Relaxed crystal structures

Mg2TiO3(TeO3) (R-3), relaxed in r2SCAN+rVV10:
{"group": "R-3", "cell": {"a": 5.064, "c": 33.409}, "sites": [["Mg", "6c", 0, 0, 0.4084], ["Mg", "6c", 0, 0, 0.0641], ["Ti", "6c", 0, 0, 0.3234], ["Te", "6c", 0, 0, 0.2043], ["O", "18f", 0.0163, 0.6489, 0.0332], ["O", "18f", 0.3313, 0.011, 0.1041]]}

Mg2GeO3(TeO3) (R-3), relaxed in r2SCAN+rVV10:
{"group": "R-3", "cell": {"a": 4.996, "c": 33.523}, "sites": [["Mg", "6c", 0, 0, 0.4081], ["Mg", "6c", 0, 0, 0.0619], ["Ge", "6c", 0, 0, 0.3271], ["Te", "6c", 0, 0, 0.2051], ["O", "18f", 0.0175, 0.6447, 0.0315], ["O", "18f", 0.3276, 0.0105, 0.1031]]}

MgAl2O3(TeO3) (R-3), relaxed in r2SCAN+rVV10:
{"group": "R-3", "cell": {"a": 4.888, "c": 32.924}, "sites": [["Mg", "6c", 0, 0, 0.4053], ["Al", "6c", 0, 0, 0.0564], ["Al", "6c", 0, 0, 0.3264], ["Te", "6c", 0, 0, 0.2073], ["O", "18f", 0.0155, 0.667, 0.0325], ["O", "18f", 0.3104, 0.0083, 0.1011]]}

Mg2TiO3(TeO3) (P-3), relaxed in r2SCAN+rVV10:
{"group": "P-3", "cell": {"a": 5.061, "c": 11.2}, "sites": [["Mg", "2d", "1/3", "2/3", 0.2237], ["Mg", "2c", 0, 0, 0.1917], ["Ti", "2d", "2/3", "1/3", 0.0296], ["Te", "2d", "2/3", "1/3", 0.3851], ["O", "6g", 0.0164, 0.6491, 0.0991], ["O", "6g", 0.3314, 0.0109, 0.3106]]}

Mg2TiO3(TeO3) (R-3), relaxed in r2SCAN+rVV10:
{"group": "R-3", "cell": {"a": 5.067, "c": 66.717}, "sites": [["Mg", "6c", 0, 0, 0.338], ["Mg", "6c", 0, 0, 0.3999], ["Mg", "6c", 0, 0, 0.072], ["Mg", "6c", 0, 0, 0.1666], ["Ti", "6c", 0, 0, 0.0295], ["Ti", "6c", 0, 0, 0.2941], ["Te", "6c", 0, 0, 0.2343], ["Te", "6c", 0, 0, 0.4701], ["O", "18f", 0.3512, 0.3112, 0.0178], ["O", "18f", 0.3168, 0.0165, 0.051], ["O", "18f", 0.0017, 0.6556, 0.0865], ["O", "18f", 1.0035, 0.337, 0.1493]]}

Mg2TiO3(TeO3) (P-3), relaxed in r2SCAN+rVV10:
{"group": "P-3", "cell": {"a": 5.068, "c": 33.353}, "sites": [["Mg", "2c", 0, 0, 0.0598], ["Mg", "2d", "2/3", "1/3", 0.0781], ["Mg", "2d", "2/3", "1/3", 0.2021], ["Mg", "2d", "1/3", "2/3", 0.2128], ["Mg", "2d", "1/3", "2/3", 0.4022], ["Mg", "2c", 0, 0, 0.4024], ["Ti", "2d", "1/3", "2/3", 0.0094], ["Ti", "2d", "1/3", "2/3", 0.128], ["Ti", "2c", 0, 0, 0.1473], ["Te", "2c", 0, 0, 0.2669], ["Te", "2d", "2/3", "1/3", 0.3425], ["Te", "2d", "2/3", "1/3", 0.462], ["O", "6g", 0.9821, 0.3542, 0.0331], ["O", "6g", 0.6844, 0.978, 0.1045], ["O", "6g", 0.6502, 0.6833, 0.1709], ["O", "6g", 0.3351, 0.3223, 0.2419], ["O", "6g", 0.3368, 0.0037, 0.3675], ["O", "6g", 0.9965, 0.6629, 0.4371]]}
